Relaxed structures: InAs/Al0.25Ga0.75As0.375Sb0.625 on AlAs0.25Sb0.75(001)

Each layer is strained to the substrate's lattice, and an alloy is one quasirandom cell.

A superlattice of the two layers (Al5As35Ga19In24Sb13), relaxed in r2SCAN:
96
Lattice="8.5418 0 0 0 8.5418 0 0 0 35.9996" pbc="T T T"
In 0.001 4.277 0.622
In 4.274 4.353 0.685
In -0.001 8.526 0.711
In 4.275 8.473 0.779
As 2.121 4.285 2.209
As 6.425 4.286 2.211
As 2.119 8.528 2.275
As 6.426 8.526 2.278
In 2.136 2.151 3.774
In 6.408 2.151 3.774
In 2.117 6.391 3.803
In 6.429 6.39 3.806
As 0.001 2.144 5.325
As 4.272 2.144 5.322
As 4.272 6.398 5.326
As 0.003 6.398 5.364
In 0.001 0.01 6.88
In 4.272 0.001 6.867
In 0.001 4.261 6.892
In 4.272 4.27 6.878
As 2.14 0.004 8.424
As 6.404 0.003 8.424
As 2.14 4.269 8.426
As 6.404 4.269 8.425
In 2.137 2.139 9.971
In 6.406 2.139 9.971
In 2.137 6.405 9.968
In 6.406 6.405 9.968
As 0.001 2.146 11.517
As 4.272 2.147 11.512
As 0.001 6.398 11.515
As 4.271 6.398 11.516
In 0 0 13.043
In 4.271 0.006 13.037
In 0 4.273 13.081
In 4.271 4.269 13.077
As 2.139 0.007 14.576
As 6.403 0.008 14.575
As 2.139 4.267 14.635
As 6.403 4.266 14.634
In 2.152 6.437 16.137
In 6.39 6.437 16.135
In 2.131 2.108 16.159
In 6.41 2.108 16.16
As 0 2.103 17.722
As 4.27 2.098 17.716
As 4.272 6.442 17.717
As 8.54 6.45 17.664
Ga 0.001 4.308 18.937
Ga 4.269 4.268 18.972
Ga 4.271 0 19.123
Ga 8.54 8.514 19.095
Sb 2.121 4.279 20.478
Sb 6.42 4.28 20.473
As 2.119 8.522 20.48
As 6.42 8.528 20.481
Al 2.036 2.019 21.892
Ga 6.483 2.036 21.889
Ga 2.133 6.496 21.939
Ga 6.405 6.499 21.937
As 8.535 2.101 23.306
As 4.272 6.448 23.306
As 8.536 6.437 23.294
Sb 4.272 2.108 23.36
Al 8.537 4.282 24.617
Ga 4.276 4.406 24.75
Al 8.536 8.53 24.654
Ga 4.276 8.42 24.799
Sb 2.101 4.321 26.256
Sb 6.44 4.312 26.27
Sb 2.099 8.502 26.26
Sb 6.442 8.503 26.273
Al 2.137 2.128 27.763
Ga 6.402 2.123 27.769
Ga 2.025 6.427 27.873
Ga 6.516 6.423 27.879
Sb 4.276 2.1 29.331
Sb 8.534 2.114 29.317
Sb 4.271 6.427 29.322
As 8.541 6.441 29.318
Ga 8.541 4.391 30.691
Ga 4.271 4.27 30.807
Ga 8.537 8.435 30.838
Ga 4.274 8.524 30.941
Sb 2.095 4.29 32.271
Sb 6.445 4.297 32.271
As 2.098 8.496 32.259
As 6.442 8.498 32.264
Al 2.002 2.005 33.66
Ga 6.532 2.023 33.654
Ga 2.131 6.497 33.754
Ga 6.411 6.5 33.762
Sb 4.277 2.095 35.048
As 8.541 2.083 35.103
As 0.001 6.446 35.098
As 4.27 6.458 35.096
